Relaxed structures: Fm-3m ErAs(100) on F-43m ZnS(110)

6 cells of ErAs(100) on 5 of ZnS(110), with [01-3] along [1-11]; the film is strained by +4.6% and −1.4% in the plane and −0.2% along its normal. The learned potential PET-MAD placed the film on the substrate, for up to three pairs of terminations. DFT then relaxed up to 6 Å on each side of the interface, with the rest of the substrate held and the rest of the film rigid, and the same atoms of each slab alone.

The interface (30 As, 30 Er, 50 S and 50 Zn atoms), relaxed in r2SCAN+rVV10:
160
Lattice="-7.595 5.3705 0 -3.7975 -10.7409 0 0 0 44.8" pbc="T T F"
S -7.597 -6.62 6.682
S -3.799 -6.62 6.682
S -7.597 -1.25 6.682
S -3.799 -1.25 6.682
S -7.597 4.121 6.682
Zn -5.699 -7.673 7.247
Zn -9.497 -2.303 7.247
Zn -5.699 -2.303 7.247
Zn -1.902 -2.303 7.247
Zn -5.699 3.068 7.247
Zn -7.593 -5.374 8.622
Zn -3.796 -5.375 8.622
Zn -7.593 -0.004 8.622
Zn -3.796 -0.004 8.622
Zn -7.593 5.366 8.622
S -5.695 -9.398 8.723
S -9.493 -4.027 8.723
S -5.695 -4.027 8.723
S -1.898 -4.027 8.723
S -5.695 1.343 8.723
Zn -5.695 -8.045 10.63
S -7.594 -6.694 10.581
S -3.796 -6.694 10.581
Zn -9.493 -2.675 10.63
Zn -5.695 -2.675 10.63
Zn -1.898 -2.675 10.63
S -7.594 -1.324 10.581
S -3.796 -1.323 10.581
Zn -5.695 2.696 10.63
S -7.594 4.047 10.581
Zn -7.595 -5.37 12.5
Zn -3.797 -5.37 12.5
S -9.494 -4.028 12.5
S -5.696 -4.028 12.5
S -1.899 -4.028 12.5
Zn -7.595 0 12.5
Zn -3.797 0 12.5
Zn 0 0 12.5
S -5.696 1.343 12.5
S -1.899 1.343 12.5
Zn -5.696 -8.056 14.399
S -7.595 -6.713 14.399
S -3.797 -6.713 14.399
Zn -9.494 -2.685 14.399
Zn -5.696 -2.685 14.399
Zn -1.899 -2.685 14.399
S -7.595 -1.343 14.399
S -3.797 -1.343 14.399
Zn -5.696 2.685 14.399
S -7.595 4.028 14.399
Zn -7.595 -5.37 16.298
Zn -3.797 -5.37 16.298
S -9.494 -4.028 16.298
S -5.696 -4.028 16.298
S -1.899 -4.028 16.298
Zn -7.595 0 16.298
Zn -3.797 0 16.298
Zn 0 0 16.298
S -5.696 1.343 16.298
S -1.899 1.343 16.298
Zn -5.696 -8.056 18.197
S -7.595 -6.713 18.197
S -3.797 -6.713 18.197
Zn -9.494 -2.685 18.197
Zn -5.696 -2.685 18.197
Zn -1.899 -2.685 18.197
S -7.595 -1.343 18.197
S -3.797 -1.343 18.197
Zn -5.696 2.685 18.197
S -7.595 4.028 18.197
Zn -3.803 -10.678 20.072
S -5.72 -9.371 20.103
Zn -7.573 -5.354 20.099
Zn -3.821 -5.356 20.093
S -1.885 -4.086 20.057
S -9.473 -4.005 20.088
S -5.697 -3.992 20.12
Zn -3.793 -0.016 20.065
S -5.708 1.284 20.055
Zn -7.592 -0.102 20.206
Zn -5.635 2.77 21.803
Zn -1.914 -2.703 21.896
S -7.61 3.951 21.859
Zn -5.675 -7.975 22.007
S -3.775 -6.673 21.998
S -7.589 -6.63 22.029
Zn -9.538 -2.683 22.003
S -3.855 -1.409 21.973
Zn -5.747 -2.818 22.153
S -7.565 -1.35 22.254
Zn -3.779 0.421 23.27
S -5.596 -9.447 23.79
S -9.829 -4.067 23.804
S -1.836 -3.965 23.801
Zn -0.166 -0.339 23.85
S -5.531 1.706 23.835
S -5.701 -4.356 23.925
Zn -3.564 -5.506 24.005
Zn -7.849 -5.224 23.979
Zn -7.386 0.319 24.027
Er -3.755 -9.111 26.268
As -2.834 -6.448 26.286
As -0.758 -1.115 26.252
Er -5.632 -5.493 26.527
As -8.412 -4.832 26.545
Er -1.87 -3.743 26.476
As -6.674 0.52 26.524
Er -5.537 3.233 26.459
As -6.585 -8.162 26.576
As -4.593 -2.745 26.567
Er -7.443 -2.123 26.568
Er -3.664 -0.142 26.605
As -3.681 -9.163 29.241
Er -6.52 -8.259 29.344
Er -2.792 -6.474 29.287
Er -8.469 -4.732 29.34
As -1.797 -3.784 29.324
Er -4.619 -2.895 29.346
As -7.549 -2.043 29.323
Er -0.797 -1.097 29.283
As -3.667 -0.194 29.343
Er -6.606 0.655 29.339
As -5.634 3.316 29.308
As -5.574 -5.562 29.353
Er -3.702 -9.171 32.166
As -6.55 -8.275 32.166
As -2.752 -6.485 32.166
Er -5.601 -5.59 32.166
As -8.449 -4.695 32.166
Er -1.803 -3.8 32.166
As -4.651 -2.905 32.166
Er -7.499 -2.01 32.166
As -0.854 -1.115 32.166
Er -3.702 -0.22 32.166
As -6.55 0.675 32.166
Er -5.601 3.36 32.166
As -3.704 -9.169 35.045
As -5.603 -5.588 35.045
As -1.805 -3.798 35.045
As -7.501 -2.008 35.045
As -3.704 -0.218 35.045
As -5.603 3.362 35.045
Er -6.549 -8.275 35.079
Er -2.752 -6.484 35.079
Er -8.448 -4.694 35.079
Er -4.651 -2.904 35.079
Er -0.853 -1.114 35.079
Er -6.549 0.676 35.079
Er -3.704 -9.166 37.866
Er -5.603 -5.586 37.866
Er -1.806 -3.796 37.866
Er -7.502 -2.006 37.866
Er -3.704 -0.216 37.866
Er -5.603 3.365 37.866
As -6.55 -8.272 38.012
As -2.752 -6.482 38.012
As -8.449 -4.692 38.012
As -4.651 -2.902 38.012
As -0.854 -1.112 38.012
As -6.55 0.678 38.012

The strained slab of Fm-3m ErAs(100) alone (30 As and 30 Er atoms), relaxed in r2SCAN+rVV10:
60
Lattice="-7.595 5.3705 0 -3.7975 -10.7409 0 0 0 25.6" pbc="T T F"
As -6.55 -8.276 7.041
As -2.753 -6.486 7.041
As -8.449 -4.696 7.041
As -4.651 -2.905 7.041
As -0.854 -1.115 7.041
As -6.55 0.675 7.041
Er -3.703 -9.171 7.203
Er -5.601 -5.59 7.203
Er -1.804 -3.8 7.203
Er -7.5 -2.01 7.203
Er -3.702 -0.22 7.203
Er -5.601 3.36 7.203
Er -6.55 -8.276 9.934
Er -2.753 -6.486 9.934
Er -8.449 -4.696 9.934
Er -4.651 -2.905 9.934
Er -0.854 -1.115 9.934
Er -6.55 0.675 9.934
As -3.702 -9.171 9.966
As -5.601 -5.591 9.966
As -1.803 -3.8 9.966
As -7.5 -2.01 9.966
As -3.702 -0.22 9.966
As -5.601 3.36 9.966
Er -3.702 -9.171 12.8
As -6.55 -8.276 12.8
As -2.752 -6.486 12.8
Er -5.601 -5.591 12.8
As -8.449 -4.696 12.8
Er -1.803 -3.801 12.8
As -4.651 -2.906 12.8
Er -7.499 -2.011 12.8
As -0.854 -1.115 12.8
Er -3.702 -0.22 12.8
As -6.55 0.675 12.8
Er -5.601 3.36 12.8
As -3.704 -9.169 15.679
Er -6.549 -8.275 15.712
Er -2.752 -6.485 15.712
As -5.602 -5.589 15.679
Er -8.448 -4.695 15.712
As -1.805 -3.799 15.679
Er -4.651 -2.905 15.712
As -7.501 -2.009 15.679
Er -0.853 -1.115 15.712
As -3.704 -0.219 15.679
Er -6.549 0.676 15.712
As -5.602 3.362 15.679
Er -3.704 -9.167 18.5
Er -5.603 -5.587 18.5
Er -1.806 -3.797 18.5
Er -7.502 -2.006 18.5
Er -3.704 -0.216 18.5
Er -5.603 3.364 18.5
As -6.55 -8.273 18.646
As -2.752 -6.483 18.646
As -8.448 -4.693 18.646
As -4.651 -2.902 18.646
As -0.854 -1.112 18.646
As -6.55 0.678 18.646
